Relaxed crystal structures

ThCo2P2 (I4/mmm), relaxed in r2SCAN:
{"group": "I4/mmm", "cell": {"a": 3.878, "c": 10.064}, "sites": [["Th", "2a", 0, 0, 0], ["Co", "4d", 0, 0.5, 0.25], ["P", "4e", 0, 0, 0.3596]]}
